Relaxed structures: W3Rh5

Hydrostatic pressure was applied to W3Rh5. The atoms and the lattice relaxed at each pressure.

W3Rh5 (Amm2), at 1.5 GPa, relaxed in r2SCAN:
{"group": "Amm2", "cell": {"a": 4.383, "b": 5.457, "c": 9.551}, "sites": [["Rh", "2b", 0.5, 0, 0.8367], ["Rh", "4d", 0, 0.2488, 0.7563], ["Rh", "4e", 0.5, 0.248, 0.0868], ["W", "2a", 0, 0, 0.0002], ["W", "2a", 0, 0, 0.5068], ["W", "2b", 0.5, 0, 0.333]]}

W3Rh5 (Amm2), at 1.5 GPa, relaxed in PBEsol:
{"group": "Amm2", "cell": {"a": 4.368, "b": 5.437, "c": 9.498}, "sites": [["Rh", "2b", 0.5, 0, 0.8364], ["Rh", "4d", 0, 0.2493, 0.7563], ["Rh", "4e", 0.5, 0.2486, 0.0866], ["W", "2a", 0, 0, 0.0006], ["W", "2a", 0, 0, 0.5072], ["W", "2b", 0.5, 0, 0.333]]}

W3Rh5 (Amm2), at 1.5 GPa, relaxed in HSE06:
{"group": "Amm2", "cell": {"a": 4.361, "b": 5.427, "c": 9.524}, "sites": [["Rh", "2b", 0.5, 0, 0.8368], ["Rh", "4d", 0, 0.2467, 0.756], ["Rh", "4e", 0.5, 0.2467, 0.0871], ["W", "2a", 0, 0, 0.0004], ["W", "2a", 0, 0, 0.5069], ["W", "2b", 0.5, 0, 0.3327]]}

W3Rh5 (Amm2), at 3 GPa, relaxed in r2SCAN:
{"group": "Amm2", "cell": {"a": 4.377, "b": 5.448, "c": 9.535}, "sites": [["Rh", "2b", 0.5, 0, 0.8367], ["Rh", "4d", 0, 0.2488, 0.7563], ["Rh", "4e", 0.5, 0.2481, 0.0868], ["W", "2a", 0, 0, 0.0002], ["W", "2a", 0, 0, 0.5068], ["W", "2b", 0.5, 0, 0.333]]}

W3Rh5 (Amm2), at 3 GPa, relaxed in PBEsol:
{"group": "Amm2", "cell": {"a": 4.362, "b": 5.429, "c": 9.483}, "sites": [["Rh", "2b", 0.5, 0, 0.8364], ["Rh", "4d", 0, 0.2492, 0.7562], ["Rh", "4e", 0.5, 0.2486, 0.0866], ["W", "2a", 0, 0, 0.0007], ["W", "2a", 0, 0, 0.5072], ["W", "2b", 0.5, 0, 0.333]]}

W3Rh5 (Amm2), at 3 GPa, relaxed in HSE06:
{"group": "Amm2", "cell": {"a": 4.355, "b": 5.418, "c": 9.509}, "sites": [["Rh", "2b", 0.5, 0, 0.8367], ["Rh", "4d", 0, 0.2467, 0.756], ["Rh", "4e", 0.5, 0.2467, 0.0871], ["W", "2a", 0, 0, 0.0004], ["W", "2a", 0, 0, 0.5069], ["W", "2b", 0.5, 0, 0.3327]]}

W3Rh5 (Amm2), at 4.5 GPa, relaxed in r2SCAN:
{"group": "Amm2", "cell": {"a": 4.371, "b": 5.44, "c": 9.519}, "sites": [["Rh", "2b", 0.5, 0, 0.8366], ["Rh", "4d", 0, 0.2488, 0.7562], ["Rh", "4e", 0.5, 0.2481, 0.0868], ["W", "2a", 0, 0, 0.0003], ["W", "2a", 0, 0, 0.5068], ["W", "2b", 0.5, 0, 0.3331]]}

W3Rh5 (Amm2), at 4.5 GPa, relaxed in PBEsol:
{"group": "Amm2", "cell": {"a": 4.356, "b": 5.42, "c": 9.468}, "sites": [["Rh", "2b", 0.5, 0, 0.8364], ["Rh", "4d", 0, 0.2492, 0.7562], ["Rh", "4e", 0.5, 0.2486, 0.0867], ["W", "2a", 0, 0, 0.0007], ["W", "2a", 0, 0, 0.5072], ["W", "2b", 0.5, 0, 0.333]]}

W3Rh5 (Amm2), at 4.5 GPa, relaxed in HSE06:
{"group": "Amm2", "cell": {"a": 4.349, "b": 5.41, "c": 9.493}, "sites": [["Rh", "2b", 0.5, 0, 0.8367], ["Rh", "4d", 0, 0.2468, 0.756], ["Rh", "4e", 0.5, 0.2468, 0.0872], ["W", "2a", 0, 0, 0.0005], ["W", "2a", 0, 0, 0.5069], ["W", "2b", 0.5, 0, 0.3327]]}

W3Rh5 (Amm2), at 6 GPa, relaxed in r2SCAN:
{"group": "Amm2", "cell": {"a": 4.365, "b": 5.431, "c": 9.504}, "sites": [["Rh", "2b", 0.5, 0, 0.8366], ["Rh", "4d", 0, 0.2488, 0.7562], ["Rh", "4e", 0.5, 0.2481, 0.0869], ["W", "2a", 0, 0, 0.0004], ["W", "2a", 0, 0, 0.5069], ["W", "2b", 0.5, 0, 0.3331]]}

W3Rh5 (Amm2), at 6 GPa, relaxed in PBEsol:
{"group": "Amm2", "cell": {"a": 4.35, "b": 5.412, "c": 9.453}, "sites": [["Rh", "2b", 0.5, 0, 0.8364], ["Rh", "4d", 0, 0.2492, 0.7561], ["Rh", "4e", 0.5, 0.2486, 0.0867], ["W", "2a", 0, 0, 0.0008], ["W", "2a", 0, 0, 0.5072], ["W", "2b", 0.5, 0, 0.333]]}

W3Rh5 (Amm2), at 6 GPa, relaxed in HSE06:
{"group": "Amm2", "cell": {"a": 4.344, "b": 5.402, "c": 9.479}, "sites": [["Rh", "2b", 0.5, 0, 0.8366], ["Rh", "4d", 0, 0.2468, 0.7559], ["Rh", "4e", 0.5, 0.2468, 0.0872], ["W", "2a", 0, 0, 0.0005], ["W", "2a", 0, 0, 0.5069], ["W", "2b", 0.5, 0, 0.3327]]}
